Relaxed structures: Pm-3m LaZn(110) on Fm-3m TaN(100)

3 cells of LaZn(110) on 6 of TaN(100), with [1-11] along [011]; the film is strained by +1.7% and −4.1% in the plane and +1.1% along its normal. The learned potential PET-MAD placed the film on the substrate, for up to three pairs of terminations. DFT then relaxed up to 6 Å on each side of the interface, with the rest of the substrate held and the rest of the film rigid, and the same atoms of each slab alone.

The interface (15 La, 36 N, 36 Ta and 15 Zn atoms), relaxed in r2SCAN+rVV10:
102
Lattice="6.2063 0 0 0 9.3095 0 0 0 38.4" pbc="T T F"
N 2.826 3.003 6.949
N 5.929 3.003 6.949
N 2.826 6.106 6.949
N 5.929 6.106 6.949
N 2.826 9.209 6.949
N 5.929 9.209 6.949
Ta 1.272 1.448 7.311
Ta 4.376 1.448 7.311
Ta 1.272 4.551 7.311
Ta 4.376 4.551 7.311
Ta 1.272 7.654 7.311
Ta 4.376 7.654 7.311
Ta 2.865 3.025 9.236
Ta 5.969 3.025 9.236
Ta 2.865 6.128 9.236
Ta 5.969 6.128 9.236
Ta 2.865 9.231 9.236
Ta 5.969 9.231 9.236
N 1.314 1.476 9.487
N 4.418 1.476 9.487
N 1.314 4.58 9.487
N 4.418 4.58 9.487
N 1.314 7.683 9.487
N 4.418 7.683 9.487
N 2.802 3.011 11.491
N 5.905 3.011 11.491
N 2.802 6.114 11.491
N 5.905 6.114 11.491
N 2.802 9.217 11.491
N 5.905 9.217 11.491
Ta 1.259 1.462 11.702
Ta 4.362 1.462 11.702
Ta 1.259 4.565 11.702
Ta 4.362 4.565 11.702
Ta 1.259 7.668 11.702
Ta 4.362 7.668 11.702
Ta 6.06 0.056 13.691
Ta 6.125 2.997 13.713
Ta 2.81 3.12 13.697
Ta 5.852 6.129 13.694
Ta 3.019 6.17 13.706
Ta 2.966 9.19 13.68
N 1.472 1.45 13.933
N 4.429 1.548 13.937
N 1.334 4.729 13.906
N 1.332 7.658 13.853
N 4.489 4.48 13.96
N 4.538 7.789 13.997
N 3.003 6.131 15.949
N 5.891 6.177 15.942
N 6.074 0.016 15.958
N 6.098 2.994 15.975
N 2.858 3.148 15.96
Ta 1.314 7.565 16.034
N 2.854 9.178 15.952
Ta 1.514 1.502 16.125
Ta 1.317 4.745 16.103
Ta 4.4 1.504 16.169
Ta 4.511 4.524 16.199
Ta 4.478 7.795 16.224
Ta 2.964 6.286 18.15
Ta 3.07 0.044 18.217
N 1.352 1.496 18.206
Ta 3.088 2.945 18.202
Ta 5.965 3.202 18.196
N 1.477 4.6 18.239
Ta 5.965 6.055 18.207
N 1.406 7.737 18.155
Ta 5.995 9.109 18.171
N 4.706 1.489 18.47
N 4.35 4.648 18.514
N 4.5 7.685 18.551
Zn 1.393 7.692 20.384
La 0.796 1.487 20.768
Zn 3.778 1.698 20.767
Zn 5.232 4.361 20.755
La 2.012 4.607 20.805
La 4.501 7.667 21.054
La 0.345 6.159 23.363
La 2.488 9.225 23.366
La 4.534 3.033 23.474
Zn 5.616 0.008 23.603
Zn 1.437 3.016 23.597
Zn 3.425 6.048 23.612
La 0.374 1.484 26.146
Zn 3.477 1.484 26.146
La 2.443 4.587 26.146
Zn 5.546 4.587 26.146
Zn 1.408 7.69 26.146
La 4.512 7.69 26.146
La 4.514 3.024 28.699
La 0.376 6.127 28.699
La 2.445 9.23 28.699
Zn 1.415 3.033 28.966
Zn 3.484 6.136 28.966
Zn 5.552 9.239 28.966
Zn 3.5 1.471 31.234
Zn 5.569 4.574 31.234
Zn 1.431 7.678 31.234
La 0.396 1.473 31.476
La 2.465 4.576 31.476
La 4.534 7.679 31.476

The strained slab of Pm-3m LaZn(110) alone (15 La and 15 Zn atoms), relaxed in r2SCAN+rVV10:
30
Lattice="6.2063 0 0 0 9.3095 0 0 0 24" pbc="T T F"
La 0.378 1.505 6.639
La 2.447 4.608 6.642
La 4.517 7.712 6.643
Zn 3.483 1.505 6.945
Zn 5.552 4.607 6.945
Zn 1.416 7.711 6.945
Zn 1.399 3.068 9.137
Zn 3.469 6.173 9.139
Zn 5.538 9.277 9.139
La 4.505 3.07 9.447
La 0.368 6.173 9.447
La 2.436 9.277 9.447
La 0.364 1.519 12
Zn 3.467 1.519 12
La 2.433 4.622 12
Zn 5.536 4.622 12
Zn 1.399 7.726 12
La 4.502 7.726 12
La 4.504 3.059 14.552
La 0.366 6.163 14.552
La 2.435 9.266 14.552
Zn 1.405 3.069 14.82
Zn 3.474 6.172 14.82
Zn 5.543 9.275 14.82
Zn 3.49 1.507 17.088
Zn 5.559 4.61 17.088
Zn 1.422 7.713 17.088
La 0.386 1.509 17.33
La 2.455 4.612 17.33
La 4.524 7.715 17.33
